Relaxed point defects in V3GaSi5 (P3121)

Each is one defect in a periodic cell, named by the atoms that it adds and removes. Nearby atoms may have rearranged, and its site needn't be the most stable one. Unless it was free, the lattice is the bulk crystal's, which may come from another functional.

One V vacancy (Ga9Si45V26), relaxed in r2SCAN:
80
Lattice="7.9209 0 -6.3786 -3.9605 6.8597 -6.3786 3.9605 6.8597 6.3786" pbc="T T T"
V 2.708 6.875 -10.634
Ga 5.942 3.429 -8.507
Si 1.99 5.701 -8.513
V 4.589 5.769 -8.508
Si 5.957 7.983 -8.497
Si 3.279 8.056 -8.511
Si 5.949 1.167 -6.386
V 4.622 3.403 -6.351
Si -1.968 5.735 -6.383
V 0.631 5.717 -6.43
Si 3.288 5.678 -6.378
V 4.592 7.93 -6.382
Si -0.686 7.985 -6.372
Si 1.984 8.032 -6.378
Si 7.216 7.96 -6.362
Si 3.282 10.244 -6.408
Ga 5.932 10.275 -6.364
Si 7.238 12.535 -6.377
Si 7.254 3.486 -6.335
Si 5.958 5.636 -6.333
Si 5.263 2.223 -4.279
V -1.311 4.544 -4.307
Si 1.371 4.595 -4.266
Si 3.953 4.574 -4.254
Ga 7.921 6.795 -4.258
Ga 0.015 6.851 -4.253
V 2.691 6.865 -4.257
Si 1.356 9.125 -4.251
Si 3.943 9.157 -4.266
V 2.663 11.414 -4.287
Si 5.321 11.46 -4.257
V 2.635 2.309 -4.206
Si 7.946 2.287 -4.243
Si -2.598 6.867 -4.249
Si 5.262 6.892 -4.232
V 6.614 9.141 -4.203
V -1.294 9.163 -4.214
Si 7.915 11.425 -4.248
Ga 5.981 3.538 -2.271
V 0.666 3.446 -2.18
V 8.616 3.435 -2.152
V 4.626 10.326 -2.172
Si 1.986 1.143 -2.12
V 4.607 1.193 -2.096
Si 3.324 3.491 -2.133
Si -0.715 5.737 -2.133
Si 1.977 5.697 -2.141
Si 7.24 5.683 -2.098
Si 9.893 5.691 -2.134
V 4.578 5.795 -2.111
V 0.629 7.994 -2.081
Si 3.275 8.046 -2.131
Si 5.954 7.981 -2.12
V 8.548 7.974 -2.101
Si -0.662 10.328 -2.112
Ga 1.966 10.306 -2.127
Si 7.26 10.344 -2.127
Si 3.257 12.61 -2.132
V 0.656 5.729 -0.067
V 0.622 1.112 0.01
Ga 1.967 3.417 -0.007
V 4.649 3.407 0.026
Si 3.282 5.68 -0.001
Si 5.957 5.724 0.005
V 8.561 5.714 -0.018
V 4.59 7.939 -0.004
Si 1.979 8.012 0.007
Si 7.228 7.976 0.01
Si 3.3 10.24 -0.013
V 0.678 10.273 0.046
Ga 5.933 10.266 -0.006
Si 1.368 4.592 2.113
Si 3.931 4.563 2.13
V 2.708 6.854 2.129
Si 5.322 6.859 2.131
Ga 7.931 6.86 2.136
Si 1.35 9.105 2.132
Si 3.94 9.149 2.117
Si 3.288 8.043 4.249
V 4.596 5.776 4.258

One Ga vacancy (Ga8Si45V27), relaxed in r2SCAN:
80
Lattice="7.9209 0 -6.3786 -3.9605 6.8597 -6.3786 3.9605 6.8597 6.3786" pbc="T T T"
V 2.733 6.844 -10.633
Ga 5.93 3.46 -8.506
Si 1.963 5.698 -8.508
V 4.565 5.774 -8.524
Si 3.265 8.034 -8.505
Si 5.962 7.975 -8.521
Si 7.257 3.36 -6.393
Si -1.957 5.71 -6.373
V 0.606 5.685 -6.424
Si 3.272 5.656 -6.385
Si 5.968 5.696 -6.438
V 4.573 7.914 -6.384
Si 1.948 7.961 -6.365
Si 7.21 7.955 -6.376
Si 3.28 10.212 -6.391
Ga 5.915 10.249 -6.382
Si 7.232 12.517 -6.379
V 4.621 3.378 -6.34
Si -0.665 7.904 -6.263
Si 7.913 2.268 -4.258
V -1.308 4.517 -4.314
V 6.621 4.537 -4.31
Si 3.924 4.55 -4.258
Si 1.272 4.702 -4.254
Si -2.461 6.842 -4.257
V 2.74 6.844 -4.261
Si 5.339 6.835 -4.273
Ga 7.948 6.844 -4.259
Si 1.271 8.987 -4.262
Si 3.926 9.138 -4.26
V 2.652 11.391 -4.307
Si 5.323 11.439 -4.266
Si 7.915 11.416 -4.254
Si 5.323 2.249 -4.248
V 2.653 2.296 -4.198
V -1.309 9.169 -4.201
V 6.622 9.153 -4.216
Si -0.667 5.784 -2.254
V 0.665 3.449 -2.178
V 8.578 3.448 -2.175
Si 1.948 5.726 -2.153
Ga 1.949 10.279 -2.16
V 4.619 10.315 -2.17
Si 2.008 1.128 -2.075
V 4.573 1.148 -2.085
Ga 5.917 3.441 -2.134
Si 3.286 3.478 -2.121
Si 7.208 5.733 -2.142
Si 9.893 5.695 -2.135
V 4.573 5.777 -2.14
V 0.605 8 -2.092
Si 3.264 8.031 -2.134
Si 5.94 7.987 -2.132
V 8.544 8.003 -2.087
Si -0.676 10.337 -2.115
Si 7.246 10.329 -2.118
Si 3.247 12.585 -2.14
V 0.618 5.682 -0.054
V 0.608 1.054 0.01
Ga 1.968 3.367 -0.009
V 4.622 3.38 0.039
Si 3.261 5.651 -0.011
Si 5.939 5.708 -0.007
V 8.538 5.689 -0.048
V 4.572 7.918 -0.008
Si 1.964 7.988 -0.007
Si 7.203 7.963 0.006
Si 9.893 7.997 0
V 0.658 10.236 0.034
Si 3.279 10.21 -0.029
Ga 5.911 10.268 0.024
Si 3.954 4.542 2.129
Si 1.369 4.578 2.107
V 2.712 6.844 2.12
Ga 7.94 6.845 2.122
Si 5.322 6.854 2.136
Si 1.371 9.111 2.134
Si 3.954 9.152 2.111
Si 3.276 8.036 4.245
V 4.576 5.769 4.257

One Si vacancy (Ga9Si44V27, net moment 0.8 μB), relaxed in r2SCAN:
80
Lattice="7.9209 0 -6.3786 -3.9605 6.8597 -6.3786 3.9605 6.8597 6.3786" pbc="T T T"
V 2.724 6.857 -10.636
Ga 5.934 3.433 -8.498
Si 1.99 5.699 -8.508
V 4.583 5.765 -8.501
V 0.631 7.989 -8.451
Si 3.288 8.047 -8.519
Si 5.957 7.977 -8.474
V 4.642 10.292 -8.514
Si 5.944 1.154 -6.369
Si 7.278 3.41 -6.364
Si -1.973 5.715 -6.377
V 0.635 5.701 -6.426
Si 3.283 5.672 -6.37
Si 5.956 5.722 -6.386
V 4.589 7.944 -6.372
Si -0.708 7.969 -6.364
Si 1.989 8.008 -6.374
Si 3.303 10.239 -6.373
Ga 5.94 10.257 -6.361
Si 7.218 12.535 -6.41
V 4.636 3.404 -6.316
Si 7.233 7.953 -6.333
Si 7.995 2.389 -4.264
V -1.305 4.538 -4.295
V 6.537 4.532 -4.29
Si 1.36 4.583 -4.26
Ga 0.033 6.836 -4.258
V 2.652 11.404 -4.289
Si 5.331 11.449 -4.255
Si 7.911 11.421 -4.255
Si 5.343 2.25 -4.229
V 2.665 2.3 -4.201
Si 3.93 4.552 -4.223
Ga 8.076 6.664 -4.242
Si 5.357 6.847 -4.246
Si -2.591 6.858 -4.24
V 2.72 6.855 -4.249
V -1.256 9.095 -4.185
Si 1.382 9.105 -4.232
Si 3.962 9.141 -4.248
V 6.633 9.142 -4.198
V 0.678 3.458 -2.152
Si -0.716 5.718 -2.155
Si 9.875 5.681 -2.194
V 4.639 10.308 -2.163
Si 1.991 1.142 -2.109
Ga 5.915 3.432 -2.102
Si 3.273 3.457 -2.074
Si 1.995 5.692 -2.148
Si 7.232 5.7 -2.145
V 4.584 5.761 -2.108
V 0.635 7.989 -2.075
Si 3.286 8.034 -2.121
Si 5.964 7.975 -2.117
V 8.553 7.997 -2.083
Si -0.693 10.344 -2.141
Ga 1.965 10.303 -2.123
Si 7.264 10.332 -2.114
Si 3.258 12.599 -2.132
V 0.629 5.743 -0.121
V 0.622 1.073 0.011
Si 3.236 5.672 0.042
Si 5.952 5.718 0.001
V 8.557 5.705 -0.04
V 4.588 7.934 0.008
Si 1.992 8.021 0.011
Si 7.228 7.966 0.017
Si 3.303 10.237 -0.008
V 0.667 10.256 0.037
Ga 5.937 10.261 0.005
V 4.611 3.388 0.082
Ga 1.923 3.451 0.114
Si 3.931 4.571 2.149
V 2.764 6.916 2.133
Si 5.345 6.862 2.132
Ga 7.955 6.851 2.134
Si 1.351 9.097 2.135
Si 3.947 9.153 2.135
V 4.59 5.781 4.244
Si 3.286 8.039 4.273
